Relaxed structures from a DFT study of these cases:
- an N vacancy with added 2 F near the interface of Al2O3 on GaN(0001)
- an N vacancy near the interface of Al2O3 on GaN(0001)

They can include metastable forms and reference structures, such as a clean host or a free molecule. Learned potentials proposed many of the starting structures, and made any amorphous part.

A periodic cell (Al52F2Ga75H4N74O79, net moment 1 μB), relaxed in r2SCAN:
286
Lattice="11.4785 0 0 -0.4415 11.47 0 -0.3313 -0.3754 23.6772" pbc="T T T"
N 7.862 5.505 0.04
N 0.796 10.094 0.041
N 8.741 2.47 0.11
N 2.526 4.01 0.063
N 10.951 4.797 0.139
N 6.542 0.181 0.227
N 0.335 1.7 0.182
N 4.754 6.271 0.185
N 6.965 8.562 0.151
N 3.91 9.367 0.2
N 1.686 7.069 0.254
N 10.04 7.848 0.297
N 9.156 10.912 0.264
Ga 5.161 1.49 0.671
Ga 2.159 2.202 0.693
Ga 7.354 3.749 0.681
Ga 4.31 4.47 0.745
Ga 2.548 10.633 0.743
Ga 8.3 0.743 0.847
Ga 10.476 3.018 0.775
Ga 1.23 5.248 0.801
Ga 9.572 6.018 0.809
Ga 6.561 6.761 0.781
Ga 3.481 7.577 0.826
Ga 0.341 8.363 0.834
Ga 5.675 9.838 0.827
Ga 10.965 11.349 0.79
Ga 8.683 9.107 0.88
N 5.184 1.455 2.657
N 2.107 2.212 2.663
N 10.497 2.984 2.722
N 7.393 3.743 2.676
N 4.305 4.495 2.705
N 1.225 5.272 2.743
N 6.534 6.798 2.735
N 2.539 10.635 2.701
N 10.947 11.39 2.731
N 8.286 0.706 2.772
N 9.606 6.027 2.753
N 3.436 7.57 2.76
N 0.35 8.34 2.769
N 8.718 9.108 2.8
N 5.653 9.867 2.759
Ga 3.43 0.95 3.333
Ga 5.638 3.226 3.332
Ga 4.767 6.275 3.35
Ga 6.507 0.198 3.362
Ga 0.349 1.71 3.356
Ga 8.722 2.497 3.373
Ga 2.548 3.982 3.352
Ga 10.935 4.762 3.383
Ga 7.839 5.51 3.372
Ga 1.67 7.052 3.389
Ga 10.046 7.816 3.381
Ga 6.956 8.58 3.408
Ga 3.872 9.371 3.355
Ga 0.791 10.129 3.385
Ga 9.175 10.898 3.396
N 6.514 0.194 5.309
N 3.421 0.949 5.293
N 0.337 1.709 5.316
N 8.729 2.484 5.33
N 5.638 3.238 5.293
N 2.538 3.988 5.312
N 10.928 4.763 5.339
N 7.848 5.529 5.327
N 4.765 6.287 5.303
N 1.659 7.051 5.346
N 10.041 7.816 5.329
N 3.871 9.371 5.302
N 0.775 10.126 5.326
N 9.173 10.889 5.343
N 6.96 8.595 5.352
Ga 5.186 1.46 5.937
Ga 4.308 4.506 5.93
Ga 3.453 7.58 5.902
Ga 0.316 8.345 5.938
Ga 2.543 10.636 5.944
Ga 11.376 -0.069 5.981
Ga 8.28 0.693 5.959
Ga 2.097 2.207 5.967
Ga 10.495 2.979 5.981
Ga 7.397 3.752 5.96
Ga 1.213 5.25 5.959
Ga 9.607 6.04 5.986
Ga 6.527 6.804 5.961
Ga 8.736 9.101 5.984
Ga 5.634 9.885 5.953
N -0.097 -0.086 7.94
N 8.277 0.682 7.912
N 5.175 1.468 7.882
N 2.085 2.206 7.934
N 10.499 2.982 7.949
N 7.394 3.762 7.914
N 4.292 4.52 7.884
N 9.608 6.048 7.949
N 6.526 6.824 7.913
N 3.447 7.586 7.856
N 0.318 8.333 7.893
N 8.754 9.095 7.94
N 5.629 9.898 7.903
N 2.534 10.625 7.888
N 1.205 5.261 7.955
Ga 1.672 7.076 8.313
Ga 3.429 0.925 8.534
Ga 8.713 2.465 8.534
Ga 5.617 3.245 8.516
Ga 4.754 6.304 8.494
Ga 6.963 8.63 8.527
Ga 3.866 9.37 8.514
Ga 6.5 0.219 8.557
Ga 0.322 1.685 8.601
Ga 2.551 3.986 8.552
Ga 10.9 4.772 8.614
Ga 7.839 5.547 8.574
Ga 10.069 7.815 8.632
Ga 0.787 10.09 8.563
Ga 9.167 10.888 8.574
F 1.792 7.325 10.236
N 4.733 6.319 10.432
N 6.461 0.273 10.511
N 3.437 0.879 10.482
N 8.678 2.453 10.466
N 5.596 3.267 10.453
N 2.591 3.919 10.523
N 7.81 5.557 10.544
N 6.943 8.678 10.466
N 3.86 9.375 10.457
N 0.807 10.047 10.501
N 9.167 10.892 10.533
N 0.303 1.653 10.611
N 10.839 4.755 10.604
N 10.074 7.809 10.598
Ga 2.137 2.1 11.106
Ga 7.364 3.741 11.051
Ga 4.343 4.558 11.111
Ga 6.495 6.875 11.084
Ga 8.704 9.123 11.134
Ga 5.615 9.963 11.092
Ga 8.24 0.685 11.2
Ga 5.122 1.534 11.187
Ga 10.379 2.907 11.169
Ga 3.594 7.646 11.162
Ga 2.538 10.591 11.153
Ga -0.543 11.28 11.2
Ga 1.121 4.782 11.304
Ga 9.53 6.068 11.337
Ga 0.114 8.558 11.589
F 2.058 6.197 12.235
H 8.225 0.597 12.736
O 1.97 2.057 12.94
O 7.251 3.367 12.867
O 4.741 4.814 12.949
O 6.531 7.382 12.853
O 5.308 10.077 12.904
O -0.206 10.21 12.867
O 4.678 1.995 12.987
O 3.924 7.638 12.953
O 8.993 8.916 12.963
O 2.527 10.723 13.034
O 10.223 2.728 13.062
O 0.787 4.363 13.066
O 8.988 6.123 13.181
O 0.141 7.61 13.228
Al 8.068 7.628 13.704
Al 0.473 2.67 13.778
Al 5.594 3.352 13.774
Al 0.879 6.025 13.812
Al 5.313 8.469 13.842
Al 8.626 2.903 13.935
Al 4.008 6.139 13.909
Al 4.077 10.929 14.011
Al 1.056 10.982 14.124
Al 10.488 9.039 14.183
O 0.192 0.824 14.343
Al 3.069 2.212 14.344
O 2.424 6.067 14.762
O 8.621 1.35 14.852
Al 9.388 5.766 14.941
O 6.936 8.616 14.876
O 5.512 0.544 15.012
O 4.169 3.497 15.02
O -0.305 5.473 15.013
O 4.303 9.473 15.021
O 5.041 6.86 15.118
O 3.099 0.562 15.154
Al 10.174 0.552 15.234
O 6.706 2.997 15.212
O 8.986 4.057 15.178
O 9.548 7.68 15.172
O 0.607 9.62 15.249
O 9.427 10.295 15.214
O 1.503 2.808 15.299
Al 6.999 1.183 15.62
O 7.526 5.972 15.705
Al 7.95 9.652 15.935
Al 6.463 7.328 16.163
Al 7.472 4.244 16.294
Al 4.502 0.842 16.538
Al 2.471 6.537 16.465
O 7.151 11.055 16.535
O 10.627 1.568 16.652
Al 4.307 3.945 16.73
Al -0.117 5.326 16.733
Al 4.105 9.203 16.699
Al 0.84 2.241 16.826
O 2.658 8.252 16.771
Al 0.925 8.889 16.876
O 0.785 6.802 16.979
O 9.712 5.889 17.074
Al 9.522 7.661 17.124
O 7.899 8.331 17.138
O 6.15 1.47 17.238
O 3.782 2.352 17.321
O 5.905 4.499 17.368
O 3.176 5.211 17.41
O 5.323 8.068 17.391
O 0.248 3.793 17.527
O 10.689 8.946 17.455
O 4.019 10.779 17.517
O 8.556 3.793 17.748
Al 9.607 2.409 17.875
Al 7.138 0.345 18.061
O 1.567 1.435 18.23
O 1.539 9.793 18.451
O 8.604 1.111 18.559
Al 9.054 5.331 18.735
Al 3.319 2.308 19.044
O 9.675 7.282 19.092
Al 5.071 7.678 19.094
Al 1.57 -0.068 19.209
Al 5.883 4.629 19.192
Al 10.282 9.328 19.152
O 5.945 10.815 19.291
O -0.605 11.05 19.301
O 10.587 2.241 19.368
Al 0.321 3.538 19.429
O 2.162 3.686 19.436
Al 2.923 5.339 19.393
O 4.644 6.004 19.408
O 8.704 10.152 19.407
Al 4.135 10.651 19.409
O 10.698 4.998 19.483
O 1.661 6.643 19.5
O 3.753 8.82 19.452
O 3.425 0.572 19.632
Al 9.892 0.529 19.652
O 4.827 3.259 19.687
O 7.526 5.189 19.7
Al 1.948 8.45 19.671
Al -0.211 6.705 19.868
Al 7.138 9.677 19.872
O 6.506 8.093 19.952
O 0.126 8.527 20.116
O 1.6 -0.302 21.138
O 6.748 2.095 21.326
O 0.512 3.628 21.324
O 3.049 5.156 21.323
O 9.333 0.674 21.374
O 4.009 10.615 21.358
O 3.404 2.281 21.535
O 5.805 4.779 21.539
O 2.052 8.642 21.493
Al 5.252 2.943 21.566
O 8.966 3.874 21.581
O 10.789 6.337 21.597
O 7.247 9.765 21.643
Al 3.177 0.447 21.685
Al 7.596 5.138 21.666
O 8.02 6.921 21.729
O 4.836 7.638 21.746
O 10.027 9.28 21.747
Al 2.236 3.649 21.845
Al 0.486 9.585 21.782
Al 8.352 2.155 21.909
Al 10.601 4.541 21.948
Al 6.635 8.076 21.899
Al 4.482 5.899 22.009
Al 3.674 8.997 22.029
Al 8.769 10.508 22.119
Al 9.619 7.546 22.151
H -0.02 1.309 22.837
H 6.244 -0.229 22.883
H 1.357 6.722 22.911
N 3.095 0.516 23.648
N 5.263 2.869 23.639

A periodic cell (Al52F2Ga75H4N74O79, charge +1), relaxed in r2SCAN:
286
Lattice="11.4785 0 0 -0.4415 11.47 0 -0.3313 -0.3754 23.6772" pbc="T T T"
N 7.853 5.495 0.04
N 0.791 10.086 0.047
N 8.732 2.456 0.116
N 2.523 4.005 0.072
N 10.948 4.783 0.123
N 6.534 0.171 0.235
N 0.331 1.685 0.185
N 4.745 6.264 0.177
N 6.958 8.554 0.156
N 3.901 9.361 0.192
N 1.679 7.061 0.258
N 10.038 7.835 0.305
N 9.149 10.893 0.289
Ga 5.154 1.482 0.669
Ga 2.153 2.193 0.688
Ga 7.348 3.737 0.675
Ga 4.309 4.464 0.743
Ga 2.542 10.626 0.741
Ga 10.47 3.005 0.762
Ga 1.22 5.239 0.794
Ga 9.568 6.001 0.796
Ga 6.553 6.75 0.773
Ga 3.476 7.571 0.819
Ga 0.337 8.355 0.836
Ga 5.664 9.827 0.826
Ga 10.96 11.337 0.796
Ga 8.293 0.731 0.854
Ga 8.676 9.088 0.887
N 5.18 1.439 2.664
N 2.105 2.193 2.662
N 10.493 2.963 2.715
N 7.39 3.727 2.678
N 4.306 4.485 2.707
N 1.22 5.257 2.744
N 9.6 6.012 2.748
N 6.528 6.786 2.735
N 2.536 10.619 2.707
N 10.945 11.371 2.74
N 8.28 0.688 2.782
N 3.431 7.559 2.762
N 0.347 8.326 2.776
N 8.713 9.091 2.811
N 5.645 9.852 2.766
Ga 3.428 0.932 3.334
Ga 0.347 1.693 3.349
Ga 5.636 3.21 3.329
Ga 2.55 3.963 3.334
Ga 4.762 6.265 3.344
Ga 6.501 0.182 3.366
Ga 8.717 2.48 3.365
Ga 10.923 4.742 3.362
Ga 7.832 5.495 3.361
Ga 1.666 7.039 3.385
Ga 10.043 7.799 3.376
Ga 6.95 8.565 3.409
Ga 3.866 9.358 3.362
Ga 0.791 10.115 3.389
Ga 9.172 10.881 3.399
N 6.51 0.175 5.32
N 3.42 0.923 5.3
N 0.339 1.684 5.312
N 8.725 2.459 5.326
N 5.638 3.218 5.296
N 2.548 3.956 5.293
N 10.91 4.733 5.317
N 7.84 5.511 5.321
N 4.761 6.278 5.304
N 10.042 7.8 5.331
N 3.865 9.356 5.319
N 0.778 10.108 5.337
N 1.655 7.03 5.355
N 6.959 8.58 5.359
N 9.176 10.87 5.352
Ga 5.18 1.442 5.943
Ga 4.312 4.492 5.915
Ga 1.204 5.202 5.899
Ga 3.452 7.565 5.905
Ga 0.312 8.334 5.937
Ga 11.38 -0.089 5.989
Ga 8.28 0.672 5.96
Ga 2.098 2.181 5.959
Ga 10.492 2.946 5.962
Ga 7.399 3.731 5.953
Ga 9.6 6.021 5.963
Ga 6.526 6.788 5.959
Ga 8.736 9.084 5.985
Ga 5.632 9.866 5.959
Ga 2.538 10.621 5.967
N 8.285 0.656 7.916
N 5.166 1.449 7.895
N 2.089 2.178 7.927
N 10.5 2.929 7.927
N 7.407 3.738 7.91
N 4.307 4.515 7.87
N 1.188 5.181 7.862
N 9.601 6.027 7.926
N 6.526 6.808 7.914
N 3.428 7.568 7.881
N 0.326 8.312 7.91
N 8.765 9.075 7.947
N 5.628 9.874 7.912
N 2.524 10.614 7.924
N -0.082 -0.112 7.951
Ga 1.649 6.994 8.203
Ga 8.722 2.438 8.537
Ga 5.627 3.232 8.504
Ga 2.569 3.957 8.501
Ga 10.876 4.723 8.54
Ga 4.756 6.298 8.502
Ga 6.973 8.611 8.529
Ga 3.86 9.362 8.532
Ga 6.504 0.204 8.551
Ga 3.418 0.918 8.575
Ga 0.336 1.657 8.613
Ga 7.836 5.526 8.569
Ga 10.072 7.784 8.621
Ga 0.784 10.07 8.611
Ga 9.185 10.87 8.586
F 1.477 6.66 10.099
N 5.616 3.272 10.434
N 4.747 6.346 10.441
N 6.484 0.285 10.501
N 3.398 0.919 10.535
N 8.717 2.445 10.476
N 2.606 3.96 10.475
N 10.815 4.708 10.525
N 7.817 5.54 10.54
N 6.98 8.668 10.469
N 3.879 9.428 10.473
N 9.208 10.886 10.539
N 0.333 1.644 10.62
N 10.104 7.762 10.599
N 0.792 10.038 10.577
Ga 1.133 4.988 10.991
Ga 7.383 3.72 11.055
Ga 4.368 4.566 11.09
Ga 6.537 6.869 11.123
Ga 8.749 9.121 11.139
Ga 5.666 9.976 11.074
Ga 8.271 0.677 11.191
Ga 5.132 1.539 11.176
Ga 2.123 2.185 11.19
Ga 10.435 2.899 11.156
Ga 3.722 7.731 11.238
Ga 2.532 10.618 11.226
Ga -0.085 -0.167 11.303
Ga 9.537 6.02 11.322
Ga 0.192 8.458 11.516
F 1.971 7.816 11.952
H 8.312 0.611 12.723
O 1.061 5.098 12.796
O 7.318 3.354 12.873
O 4.82 4.794 12.913
O 6.684 7.391 12.881
O 5.387 10.047 12.891
O 4.74 1.973 12.95
O 1.842 2.512 13.003
O 4.152 7.538 12.977
O 9.064 9.007 12.966
O 10.398 3.024 13.085
O -0.218 10.661 13.085
O 2.575 10.817 13.103
O 9.086 6.119 13.179
O 0.021 7.851 13.315
Al 8.216 7.669 13.732
Al 5.619 3.313 13.758
Al 0.517 3.629 13.807
Al 8.727 2.921 13.907
Al 5.431 8.454 13.867
Al 4.143 6.08 13.959
Al 0.859 6.428 13.95
Al 4.185 10.919 13.961
Al 10.54 9.227 14.181
Al 1.152 11.117 14.348
Al 2.892 2.398 14.461
O 2.488 6.227 14.686
O 8.666 1.341 14.76
O -0.226 5.23 14.849
O 6.993 8.627 14.911
O 5.549 0.521 15.011
O 4.145 3.61 14.988
Al 9.385 5.734 14.977
O 4.341 9.458 15.002
O 3.072 0.742 15.193
O 0.439 0.787 15.175
O 6.677 2.996 15.227
O 8.985 4.03 15.201
O 5.11 6.805 15.203
O 9.589 7.648 15.158
O 1.416 3.141 15.318
O 0.704 9.606 15.265
O 9.446 10.29 15.278
Al 10.168 0.551 15.394
Al 7.041 1.194 15.609
O 7.577 5.964 15.737
Al 7.97 9.662 16
Al 6.526 7.325 16.211
Al 7.461 4.237 16.309
Al 2.54 6.56 16.431
Al 4.512 0.876 16.509
Al 0.68 2.042 16.633
O 7.241 11.114 16.581
Al 4.335 3.984 16.722
Al -0.039 5.181 16.657
O 0.809 6.718 16.727
Al 4.134 9.217 16.692
O 10.362 1.576 16.811
O 2.687 8.255 16.831
Al 0.972 8.928 16.883
O 9.818 5.84 16.975
Al 9.583 7.612 17.087
O 6.162 1.481 17.219
O 7.957 8.306 17.154
O 3.813 2.389 17.281
O 5.914 4.527 17.378
O 3.192 5.231 17.386
O 5.365 8.112 17.405
O 0.173 3.672 17.509
O 10.742 8.893 17.454
O 4.004 10.802 17.487
O 8.515 3.849 17.782
Al 9.517 2.462 18.04
Al 7.125 0.384 18.1
O 1.532 1.409 18.114
O 1.535 9.81 18.459
Al 9.07 5.36 18.725
O 8.5 1.181 18.758
Al 3.305 2.324 18.976
O 9.669 7.193 19.024
Al 5.066 7.692 19.099
Al 10.295 9.359 19.118
Al 1.555 -0.034 19.172
Al 5.884 4.64 19.208
O 5.916 10.802 19.279
O -0.618 11.063 19.285
Al 0.332 3.491 19.377
O 2.162 3.686 19.387
Al 2.912 5.343 19.372
O 4.632 6.016 19.405
O 1.635 6.651 19.422
O 8.7 10.139 19.386
Al 4.103 10.664 19.393
O 10.567 2.231 19.469
O 10.708 4.963 19.48
O 3.739 8.827 19.455
O 3.391 0.6 19.605
Al 9.877 0.527 19.694
O 4.819 3.26 19.675
O 7.528 5.206 19.715
Al 1.93 8.454 19.661
Al -0.223 6.679 19.854
Al 7.128 9.686 19.875
O 6.503 8.096 19.96
O 0.091 8.511 20.096
O 1.58 -0.296 21.131
O 6.731 2.078 21.344
O 0.532 3.619 21.312
O 3.027 5.166 21.306
O 3.975 10.627 21.342
O 9.337 0.648 21.421
O 5.793 4.774 21.532
O 2.028 8.634 21.482
O 3.404 2.286 21.555
Al 5.238 2.934 21.554
O 8.955 3.857 21.584
O 10.779 6.325 21.584
O 7.242 9.765 21.647
Al 3.153 0.458 21.68
Al 7.593 5.134 21.654
O 8.018 6.921 21.739
O 4.825 7.641 21.746
O 10.024 9.272 21.764
Al 0.47 9.59 21.779
Al 8.341 2.138 21.909
Al 2.234 3.65 21.851
Al 10.604 4.516 21.913
Al 6.629 8.074 21.896
Al 4.469 5.899 21.994
Al 3.656 9.001 22.011
Al 8.763 10.489 22.147
Al 9.62 7.535 22.158
H -0.025 1.288 22.841
H 6.24 -0.235 22.89
H 1.346 6.715 22.915
N 5.258 2.862 23.649
N 3.086 0.509 23.652

A periodic cell (Al52F2Ga75H4N74O79, charge +1), relaxed in r2SCAN:
286
Lattice="11.4785 0 0 -0.4415 11.47 0 -0.3313 -0.3754 23.6772" pbc="T T T"
N 7.842 5.488 0.033
N 0.783 10.08 0.044
N 8.723 2.449 0.111
N 2.515 4.002 0.058
N 10.937 4.778 0.115
N 6.946 8.548 0.148
N 6.522 0.163 0.227
N 0.32 1.68 0.178
N 4.734 6.258 0.17
N 3.888 9.354 0.18
N 1.667 7.055 0.252
N 10.025 7.828 0.305
N 9.137 10.888 0.286
Ga 5.142 1.475 0.658
Ga 2.143 2.191 0.677
Ga 7.338 3.73 0.667
Ga 4.298 4.457 0.734
Ga 2.533 10.619 0.733
Ga 8.28 0.725 0.847
Ga 10.46 3 0.754
Ga 1.21 5.232 0.783
Ga 9.557 5.994 0.789
Ga 6.542 6.744 0.764
Ga 3.464 7.565 0.811
Ga 0.326 8.349 0.831
Ga 5.65 9.819 0.816
Ga 10.951 11.331 0.789
Ga 8.663 9.083 0.881
N 5.168 1.433 2.656
N 2.094 2.188 2.654
N 10.482 2.957 2.708
N 7.378 3.721 2.671
N 4.294 4.479 2.7
N 1.209 5.25 2.737
N 9.587 6.004 2.742
N 6.515 6.779 2.728
N 2.525 10.612 2.701
N 10.934 11.365 2.733
N 8.268 0.681 2.776
N 3.419 7.552 2.755
N 0.335 8.319 2.771
N 8.7 9.084 2.805
N 5.631 9.844 2.758
Ga 3.415 0.926 3.323
Ga 0.336 1.687 3.339
Ga 5.624 3.205 3.319
Ga 2.538 3.957 3.327
Ga 4.75 6.259 3.337
Ga 6.488 0.175 3.356
Ga 8.706 2.475 3.355
Ga 10.912 4.735 3.355
Ga 7.819 5.489 3.354
Ga 1.654 7.031 3.377
Ga 10.031 7.791 3.367
Ga 6.937 8.558 3.401
Ga 3.853 9.35 3.354
Ga 0.779 10.108 3.381
Ga 9.161 10.874 3.388
N 6.497 0.167 5.312
N 3.406 0.915 5.291
N 0.326 1.677 5.304
N 8.713 2.455 5.316
N 5.625 3.214 5.288
N 2.536 3.95 5.29
N 10.898 4.726 5.312
N 7.824 5.505 5.316
N 4.747 6.272 5.3
N 10.027 7.792 5.322
N 3.85 9.346 5.313
N 0.765 10.101 5.33
N 9.166 10.861 5.341
N 1.642 7.022 5.35
N 6.945 8.57 5.353
Ga 8.272 0.665 5.941
Ga 5.165 1.438 5.928
Ga 2.085 2.175 5.949
Ga 7.386 3.724 5.946
Ga 4.3 4.487 5.912
Ga 1.191 5.196 5.895
Ga 3.437 7.556 5.902
Ga 0.297 8.326 5.928
Ga 5.618 9.857 5.948
Ga 10.48 2.938 5.952
Ga 9.585 6.014 5.954
Ga 6.51 6.78 5.956
Ga 8.723 9.076 5.974
Ga 2.525 10.613 5.959
Ga 10.926 11.373 5.98
N -0.094 -0.121 7.944
N 8.282 0.65 7.895
N 5.15 1.447 7.879
N 2.075 2.172 7.919
N 10.489 2.918 7.918
N 7.393 3.73 7.905
N 4.295 4.512 7.871
N 1.175 5.175 7.863
N 9.582 6.019 7.918
N 6.507 6.799 7.917
N 3.41 7.557 7.883
N 0.306 8.304 7.9
N 8.749 9.067 7.936
N 5.61 9.864 7.903
N 2.511 10.603 7.919
Ga 1.628 6.989 8.203
Ga 6.498 0.202 8.508
Ga 8.711 2.43 8.527
Ga 5.613 3.225 8.498
Ga 2.557 3.948 8.494
Ga 10.857 4.713 8.528
Ga 4.737 6.294 8.514
Ga 6.959 8.604 8.518
Ga 3.843 9.349 8.528
Ga 3.405 0.911 8.561
Ga 0.324 1.647 8.608
Ga 7.82 5.517 8.565
Ga 10.052 7.775 8.614
Ga 0.769 10.059 8.601
Ga 9.173 10.86 8.577
F 1.394 6.688 10.106
N 6.492 0.291 10.444
N 5.6 3.263 10.434
N 3.388 0.912 10.519
N 8.707 2.437 10.466
N 2.593 3.958 10.469
N 10.792 4.692 10.508
N 7.799 5.531 10.54
N 4.731 6.345 10.467
N 6.962 8.668 10.461
N 3.866 9.414 10.476
N 9.196 10.872 10.531
N 0.325 1.628 10.618
N 10.08 7.751 10.591
N 0.782 10.01 10.57
Ga 1.11 4.981 10.967
Ga 5.653 10.001 11.017
Ga 5.139 1.511 11.138
Ga 7.371 3.706 11.056
Ga 4.356 4.556 11.093
Ga 6.532 6.87 11.119
Ga 8.733 9.111 11.144
Ga 8.263 0.67 11.177
Ga 2.112 2.176 11.187
Ga 10.423 2.885 11.15
Ga 2.515 10.612 11.211
Ga 9.525 6.006 11.317
Ga 3.738 7.735 11.293
Ga -0.54 11.282 11.299
Ga 0.191 8.42 11.491
F 1.997 7.753 11.995
H 8.288 0.595 12.709
O 1.006 5.081 12.764
O 5.368 10.211 12.831
O 4.815 1.808 12.95
O 7.307 3.316 12.867
O 4.825 4.753 12.924
O 6.664 7.428 12.876
O 1.852 2.513 13.003
O 9.014 8.986 12.976
O 10.387 3.007 13.08
O 4.22 7.583 13.051
O -0.263 10.644 13.083
O 2.527 10.816 13.074
O 9.064 6.091 13.175
O -0.011 7.825 13.279
Al 8.195 7.626 13.745
Al 5.611 3.229 13.76
Al 0.498 3.63 13.795
Al 5.457 8.682 13.763
Al 8.717 2.907 13.911
Al 0.859 6.42 13.922
Al 4.126 11.126 13.94
Al 4.176 6.072 13.957
Al 10.505 9.195 14.175
Al 1.122 11.054 14.33
Al 2.834 2.37 14.501
O 2.492 6.189 14.584
O 8.682 1.326 14.766
O -0.212 5.223 14.839
O 6.898 8.585 14.934
O 4.361 9.555 14.949
O 4.146 3.509 14.973
Al 9.41 5.718 14.979
O 5.588 0.551 15.065
O 3.127 0.698 15.139
O 9.556 7.635 15.142
O 0.457 0.74 15.2
O 6.694 2.987 15.226
O 8.98 4.027 15.193
O 0.676 9.54 15.231
O 1.381 3.119 15.315
O 9.41 10.262 15.284
Al 10.177 0.521 15.402
O 4.867 6.524 15.501
Al 7.08 1.2 15.646
O 7.539 5.963 15.706
Al 7.928 9.629 16.011
Al 6.428 7.265 16.22
Al 7.459 4.236 16.302
Al 2.761 6.578 16.312
Al 4.562 0.908 16.539
Al 0.667 2.045 16.649
Al 0.048 5.223 16.643
O 0.93 6.757 16.625
Al 4.156 9.289 16.644
O 7.241 11.098 16.605
Al 4.344 4.001 16.693
O 10.361 1.587 16.799
O 2.752 8.279 16.76
Al 0.987 8.785 16.824
O 9.87 5.838 16.944
Al 9.55 7.589 17.091
O 7.928 8.272 17.152
O 6.206 1.507 17.258
O 3.826 2.398 17.277
O 5.925 4.508 17.383
O 3.159 5.197 17.374
O 5.361 8.173 17.397
O 10.748 8.834 17.43
O 0.201 3.701 17.51
O 4.024 10.834 17.5
O 8.528 3.857 17.769
Al 9.518 2.464 18.038
Al 7.137 0.376 18.127
O 1.552 1.401 18.094
O 1.521 9.763 18.424
Al 9.071 5.346 18.73
O 8.517 1.178 18.764
Al 3.304 2.32 18.97
O 9.642 7.151 19.011
Al 1.576 -0.061 19.128
Al 5.05 7.704 19.081
Al 10.327 9.38 19.068
Al 5.875 4.633 19.207
O -0.605 11.075 19.236
Al 2.895 5.342 19.329
O 5.93 10.787 19.295
Al 0.335 3.499 19.378
O 2.162 3.674 19.399
O 4.62 6.02 19.368
O 1.604 6.644 19.398
O 8.721 10.124 19.372
Al 4.114 10.659 19.405
O 10.583 2.229 19.454
O 10.696 4.949 19.5
O 3.727 8.828 19.468
O 3.389 0.589 19.598
Al 1.912 8.445 19.649
Al 9.897 0.528 19.692
O 4.816 3.249 19.676
O 7.523 5.187 19.714
Al -0.246 6.676 19.854
O 6.493 8.08 19.949
Al 7.149 9.656 19.858
O 0.065 8.507 20.085
O 1.572 -0.316 21.111
O 6.724 2.067 21.341
O 0.525 3.613 21.312
O 3.018 5.172 21.287
O 3.968 10.623 21.345
O 9.344 0.641 21.414
O 3.396 2.277 21.549
Al 5.23 2.925 21.545
O 5.781 4.771 21.521
O 2.009 8.617 21.473
O 8.946 3.847 21.58
Al 7.584 5.125 21.646
O 10.769 6.326 21.586
O 7.251 9.747 21.631
Al 3.138 0.45 21.67
O 8.009 6.913 21.734
O 4.816 7.634 21.739
Al 2.232 3.65 21.829
O 10.023 9.268 21.777
Al 0.459 9.581 21.774
Al 8.336 2.129 21.903
Al 10.595 4.513 21.9
Al 6.619 8.064 21.887
Al 4.456 5.894 21.986
Al 3.641 8.99 21.996
Al 8.761 10.482 22.143
Al 9.608 7.533 22.158
H -0.036 1.284 22.834
H 6.227 -0.242 22.883
H 1.334 6.711 22.909
N 3.073 0.503 23.644
N 5.248 2.855 23.642
